Relaxed structures: P-3m1 HfS2(0001) on I-42m Ag2BaGeS4(110)

10 cells of HfS2(0001) on 3 of Ag2BaGeS4(110), with [5-4-10] along [1-10]; the film is strained by +3.6% and −2.2% in the plane and −0.1% along its normal. The learned potential PET-MAD placed the film on the substrate, for up to three pairs of terminations. DFT then relaxed up to 6 Å on each side of the interface, with the rest of the substrate held and the rest of the film rigid, and the same atoms of each slab alone.

The interface (30 Ag, 15 Ba, 15 Ge, 40 Hf and 140 S atoms), relaxed in r2SCAN+rVV10:
240
Lattice="-7.4117 6.1553 0 -3.9618 -12.3105 0 0 0 60.48" pbc="T T F"
S -9.789 -3.906 7.165
S -3.527 -3.906 7.165
S -4.677 2.249 7.165
Ag -8.374 -5.809 7.313
Ag -2.113 -5.809 7.313
Ag -3.263 0.346 7.313
S -5.467 -9.515 8.995
S -6.617 -3.36 8.995
Ge -8.824 -3.175 9.014
Ge -2.562 -3.175 9.014
S -7.767 2.795 8.995
Ge -3.712 2.98 9.014
S -8.156 -7.172 9.233
Ba -5.047 -6.22 9.171
S -9.306 -1.017 9.233
S -3.044 -1.017 9.233
Ba -6.197 -0.064 9.171
Ba -7.347 6.091 9.171
S -9.636 -4.084 10.895
S -3.374 -4.083 10.895
S -4.524 2.072 10.895
Ag -4.843 -9.582 11.439
Ag -5.993 -3.427 11.439
Ag -7.143 2.728 11.439
Ag -7.982 -5.831 11.582
Ag -9.132 0.324 11.582
Ag -2.87 0.324 11.582
S -5.899 -7.153 12.095
S -7.049 -0.998 12.095
S -0.787 -0.998 12.095
S -4.57 -10.18 13.905
S -9.167 -6.362 13.905
S -2.905 -6.362 13.905
Ge -5.112 -6.155 13.905
S -5.72 -4.024 13.905
Ba -8.818 -3.078 13.905
Ba -2.556 -3.078 13.905
S -4.055 -0.206 13.905
Ge -6.262 0 13.905
Ge 0 0 13.905
S -6.87 2.131 13.905
Ba -3.706 3.078 13.905
S -5.911 -7.118 15.735
S -7.061 -0.962 15.735
S -0.799 -0.962 15.735
Ag -4.537 -9.233 16.314
Ag -8.243 -6.155 16.314
Ag -1.981 -6.155 16.314
Ag -5.687 -3.078 16.314
Ag -3.131 0 16.314
Ag -6.837 3.078 16.314
S -9.617 -4.04 16.894
S -3.355 -4.04 16.894
S -4.505 2.115 16.894
S -5.461 -9.439 18.723
S -8.276 -7.102 18.723
Ba -5.112 -6.155 18.723
S -6.611 -3.284 18.723
Ge -8.818 -3.078 18.723
Ge -2.556 -3.078 18.723
S -9.426 -0.947 18.723
S -3.164 -0.947 18.723
Ba -6.262 0 18.723
Ba 0 0 18.723
S -7.761 2.871 18.723
Ge -3.706 3.078 18.723
S -9.617 -4.04 20.552
S -3.355 -4.04 20.552
S -4.505 2.115 20.552
Ag -4.537 -9.233 21.131
Ag -8.243 -6.155 21.131
Ag -1.981 -6.155 21.131
Ag -5.687 -3.078 21.131
Ag -3.131 0 21.131
Ag -6.837 3.078 21.131
S -5.911 -7.118 21.711
S -7.061 -0.962 21.711
S -0.799 -0.962 21.711
S -4.57 -10.18 23.54
S -9.167 -6.362 23.54
S -2.905 -6.362 23.54
Ge -5.112 -6.155 23.54
S -5.72 -4.024 23.54
Ba -8.818 -3.078 23.54
Ba -2.556 -3.078 23.54
S -4.055 -0.206 23.54
Ge -6.262 0 23.54
Ge 0 0 23.54
S -6.87 2.131 23.54
Ba -3.706 3.078 23.54
S -7.057 -1.013 25.344
S -0.794 -1.01 25.342
S -5.904 -7.149 25.35
Ag -4.798 -9.587 26.005
Ag -7.964 -5.846 25.958
Ag -5.962 -3.462 26.027
Ag -9.118 0.238 26.009
Ag -2.847 0.279 25.954
Ag -7.111 2.709 26.012
S -3.338 -4.088 26.487
S -9.586 -4.012 26.471
S -4.486 2.09 26.452
S -8.101 -7.144 28.317
Ba -4.951 -6.293 28.321
S -2.994 -1.041 28.343
Ba -6.131 -0.108 28.258
Ge -3.666 2.976 28.337
Ba -7.286 6.03 28.266
S -5.431 -9.558 28.413
Ge -8.774 -3.18 28.389
Ge -2.509 -3.232 28.384
S -7.717 2.751 28.43
S -6.57 -3.407 28.453
S -9.227 -0.99 28.464
S -9.829 -4.133 30.049
S -3.434 -4.169 30.127
S -4.673 2.115 30.063
Ag -8.232 -5.992 30.477
Ag -3.306 0.075 30.461
Ag -9.099 0.249 30.664
S -7.628 0.096 32.799
S -4.034 -12.231 32.876
S -5.862 -9.155 32.88
S -7.685 -6.079 32.88
S -3.938 -6.084 32.88
S -9.51 -2.986 32.932
S -5.771 -3.004 32.857
S -1.991 -2.971 32.904
S -3.799 0.076 32.897
S -5.665 3.175 32.92
Hf -3.991 -10.147 34.317
Hf -9.602 -7.08 34.345
Hf -5.803 -7.086 34.331
Hf -7.655 -3.971 34.329
Hf -3.892 -3.987 34.303
Hf -9.496 -0.925 34.338
Hf -5.724 -0.936 34.278
Hf -7.552 2.177 34.306
Hf -3.787 2.184 34.335
Hf -1.943 -0.93 34.361
S -7.705 -8.059 35.749
S -9.532 -4.995 35.749
S -5.781 -4.993 35.732
S -2.026 -4.99 35.736
S -7.589 -1.885 35.734
S -3.88 -1.914 35.731
S -5.688 1.135 35.707
S -3.96 -8.07 35.762
S -1.921 1.169 35.752
S -7.503 4.235 35.778
S -4.012 -12.114 38.747
S -5.839 -9.036 38.747
S -7.667 -5.959 38.747
S -3.909 -5.959 38.747
S -9.494 -2.881 38.747
S -5.737 -2.881 38.747
S -1.98 -2.881 38.747
S -7.564 0.196 38.747
S -3.807 0.196 38.747
S -5.634 3.274 38.747
Hf -3.968 -10.034 40.172
Hf -9.552 -6.956 40.172
Hf -5.795 -6.956 40.172
Hf -7.623 -3.879 40.172
Hf -3.865 -3.879 40.172
Hf -9.45 -0.801 40.172
Hf -5.693 -0.801 40.172
Hf -1.936 -0.801 40.172
Hf -7.52 2.277 40.172
Hf -3.763 2.277 40.172
S -7.686 -7.958 41.597
S -3.929 -7.958 41.597
S -9.514 -4.88 41.597
S -5.756 -4.88 41.597
S -1.999 -4.88 41.597
S -7.584 -1.802 41.597
S -3.827 -1.802 41.597
S -5.654 1.275 41.597
S -1.897 1.275 41.597
S -7.482 4.353 41.597
S -4.012 -12.114 44.63
S -5.839 -9.036 44.63
S -7.667 -5.959 44.63
S -3.909 -5.959 44.63
S -9.494 -2.881 44.63
S -5.737 -2.881 44.63
S -1.98 -2.881 44.63
S -7.564 0.196 44.63
S -3.807 0.196 44.63
S -5.634 3.274 44.63
Hf -3.968 -10.034 46.055
Hf -9.552 -6.956 46.055
Hf -5.795 -6.956 46.055
Hf -7.623 -3.879 46.055
Hf -3.865 -3.879 46.055
Hf -9.45 -0.801 46.055
Hf -5.693 -0.801 46.055
Hf -1.936 -0.801 46.055
Hf -7.52 2.277 46.055
Hf -3.763 2.277 46.055
S -7.686 -7.958 47.48
S -3.929 -7.958 47.48
S -9.514 -4.88 47.48
S -5.756 -4.88 47.48
S -1.999 -4.88 47.48
S -7.584 -1.802 47.48
S -3.827 -1.802 47.48
S -5.654 1.275 47.48
S -1.897 1.275 47.48
S -7.482 4.353 47.48
S -3.995 -12.024 50.494
S -5.822 -8.947 50.494
S -7.649 -5.869 50.494
S -3.892 -5.869 50.494
S -9.477 -2.791 50.494
S -5.72 -2.791 50.494
S -1.963 -2.791 50.494
S -7.547 0.286 50.494
S -3.79 0.286 50.494
S -5.617 3.364 50.494
Hf -3.952 -9.947 51.917
Hf -9.536 -6.87 51.917
Hf -5.779 -6.87 51.917
Hf -7.606 -3.792 51.917
Hf -3.85 -3.792 51.917
Hf -9.434 -0.714 51.917
Hf -5.677 -0.714 51.917
Hf -1.92 -0.714 51.917
Hf -7.504 2.363 51.917
Hf -3.747 2.363 51.917
S -7.665 -7.863 53.34
S -3.907 -7.863 53.34
S -9.492 -4.785 53.34
S -5.735 -4.785 53.34
S -1.978 -4.785 53.34
S -7.562 -1.707 53.34
S -3.805 -1.707 53.34
S -5.632 1.37 53.34
S -1.875 1.37 53.34
S -7.46 4.448 53.34

The strained slab of P-3m1 HfS2(0001) alone (40 Hf and 80 S atoms), relaxed in r2SCAN+rVV10:
120
Lattice="-7.4117 6.1553 0 -3.9618 -12.3105 0 0 0 33.6" pbc="T T F"
S -5.854 -9.18 6.579
S -7.682 -6.102 6.58
S -3.923 -6.102 6.58
S -9.508 -3.025 6.58
S -5.751 -3.025 6.58
S -1.994 -3.025 6.581
S -7.579 0.052 6.581
S -3.821 0.052 6.58
S -0.065 0.052 6.581
S -5.649 3.13 6.58
Hf -3.985 -10.181 8.004
Hf -9.567 -7.103 8.005
Hf -5.811 -7.104 8.002
Hf -7.639 -4.025 8.005
Hf -3.882 -4.027 8.006
Hf -9.465 -0.949 8.006
Hf -5.707 -0.948 8.004
Hf -1.951 -0.948 8.008
Hf -7.537 2.13 8.005
Hf -3.781 2.13 8.005
S -7.699 -8.097 9.425
S -3.943 -8.098 9.426
S -9.527 -5.02 9.427
S -5.77 -5.021 9.427
S -2.012 -5.021 9.427
S -7.596 -1.943 9.427
S -3.84 -1.943 9.428
S -5.667 1.135 9.427
S -1.91 1.136 9.427
S -7.494 4.212 9.428
S -3.994 -12.123 12.428
S -5.822 -9.045 12.428
S -7.649 -5.967 12.428
S -3.892 -5.967 12.428
S -9.476 -2.89 12.428
S -5.719 -2.89 12.428
S -1.962 -2.89 12.428
S -7.547 0.188 12.428
S -3.789 0.188 12.428
S -5.617 3.265 12.428
Hf -3.95 -10.043 13.853
Hf -9.535 -6.965 13.853
Hf -5.778 -6.965 13.853
Hf -7.605 -3.887 13.853
Hf -3.848 -3.887 13.853
Hf -9.432 -0.81 13.853
Hf -5.675 -0.81 13.853
Hf -1.918 -0.81 13.853
Hf -7.503 2.268 13.853
Hf -3.746 2.268 13.853
S -7.669 -7.966 15.278
S -3.912 -7.966 15.278
S -9.496 -4.889 15.278
S -5.739 -4.889 15.278
S -1.982 -4.889 15.278
S -7.566 -1.811 15.278
S -3.809 -1.811 15.278
S -5.637 1.267 15.278
S -1.88 1.267 15.278
S -7.464 4.344 15.278
S -3.994 -12.123 18.311
S -5.822 -9.045 18.311
S -7.649 -5.967 18.311
S -3.892 -5.967 18.311
S -9.476 -2.89 18.311
S -5.719 -2.89 18.311
S -1.962 -2.89 18.311
S -7.547 0.188 18.311
S -3.789 0.188 18.311
S -5.617 3.265 18.311
Hf -3.95 -10.043 19.736
Hf -9.535 -6.965 19.736
Hf -5.778 -6.965 19.736
Hf -7.605 -3.887 19.736
Hf -3.848 -3.887 19.736
Hf -9.432 -0.81 19.736
Hf -5.675 -0.81 19.736
Hf -1.918 -0.81 19.736
Hf -7.503 2.268 19.736
Hf -3.746 2.268 19.736
S -7.669 -7.966 21.161
S -3.912 -7.966 21.161
S -9.496 -4.889 21.161
S -5.739 -4.889 21.161
S -1.982 -4.889 21.161
S -7.566 -1.811 21.161
S -3.809 -1.811 21.161
S -5.637 1.267 21.161
S -1.88 1.267 21.161
S -7.464 4.344 21.161
S -3.977 -12.033 24.175
S -5.804 -8.955 24.175
S -7.632 -5.878 24.175
S -3.875 -5.878 24.175
S -9.459 -2.8 24.175
S -5.702 -2.8 24.175
S -1.945 -2.8 24.175
S -7.529 0.278 24.175
S -3.772 0.278 24.175
S -5.6 3.355 24.175
Hf -3.934 -9.956 25.598
Hf -9.519 -6.878 25.598
Hf -5.762 -6.878 25.598
Hf -7.589 -3.801 25.598
Hf -3.832 -3.801 25.598
Hf -9.416 -0.723 25.598
Hf -5.659 -0.723 25.598
Hf -1.902 -0.723 25.598
Hf -7.487 2.355 25.598
Hf -3.73 2.355 25.598
S -7.647 -7.871 27.021
S -3.89 -7.871 27.021
S -9.474 -4.794 27.021
S -5.717 -4.794 27.021
S -1.96 -4.794 27.021
S -7.545 -1.716 27.021
S -3.787 -1.716 27.021
S -5.615 1.362 27.021
S -1.858 1.361 27.021
S -7.442 4.439 27.021
